Relaxed point defects in K3WSe3As (Pnma)

Each is one defect in a periodic cell, named by the atoms that it adds and removes. Nearby atoms may have rearranged, and its site needn't be the most stable one. Unless it was free, the lattice is the bulk crystal's, which may come from another functional.

One Se vacancy (As8K24Se23W8), relaxed in r2SCAN:
63
Lattice="-9.7439 0 -9.6321 -19.4878 0 0 9.7439 10.9975 19.2642" pbc="T T T"
Se -17.879 0.786 -5.24
W -16.707 2.744 -4.619
K -13.981 0.521 -2.84
K -4.322 0.507 -2.838
As -6.837 2.605 -2.453
As -11.587 2.779 -2.456
As -21.361 2.749 -2.435
As -16.458 2.725 -2.354
K -18.932 0.496 -1.986
K -9.261 0.452 -1.897
W -21.584 2.719 -0.169
W -11.828 2.77 -0.188
Se -12.992 0.8 0.409
Se -3.274 0.757 0.425
Se -12.982 4.74 0.432
Se -22.739 4.68 0.483
Se -19.415 2.687 0.81
K -6.177 2.732 0.753
Se -9.67 2.753 0.81
K -15.901 2.866 0.866
K -20.082 6.025 1.982
K -10.287 5.989 1.985
K -5.457 5.992 2.837
K -15.134 6.018 2.88
Se -14.374 2.581 3.919
K -1.4 2.812 3.944
Se -4.813 2.746 4.001
K -11 2.759 3.989
Se -17.968 4.568 4.053
Se -8.129 4.719 4.424
W -16.424 3.063 4.951
Se -11.391 6.29 5.258
Se -1.641 6.287 5.277
Se -4.977 8.249 5.629
Se -14.617 8.378 5.633
K -8.433 8.036 5.728
K -18.199 8.282 5.672
K -4.321 5.012 6.824
K -14.097 5.004 6.862
K 0.609 4.976 7.561
K -9.198 4.956 7.698
K -13.354 8.244 8.823
K -3.603 8.245 8.79
Se -9.859 8.223 8.866
Se -0.087 8.257 8.851
Se -6.518 6.271 9.21
Se 3.224 6.294 9.241
Se -16.244 10.21 9.188
Se -6.522 10.186 9.184
W -7.682 8.235 9.832
W 2.073 8.269 9.846
K -0.597 10.495 11.559
K -10.334 10.512 11.657
As -12.773 8.255 12.019
As -2.988 8.273 12.006
As -7.886 8.252 12.101
As 1.842 8.307 12.121
K -5.453 10.512 12.445
K -15.184 10.505 12.457
W 6.94 8.247 14.288
W -2.714 8.303 14.266
Se -1.436 10.23 14.832
Se -11.377 10.199 14.919
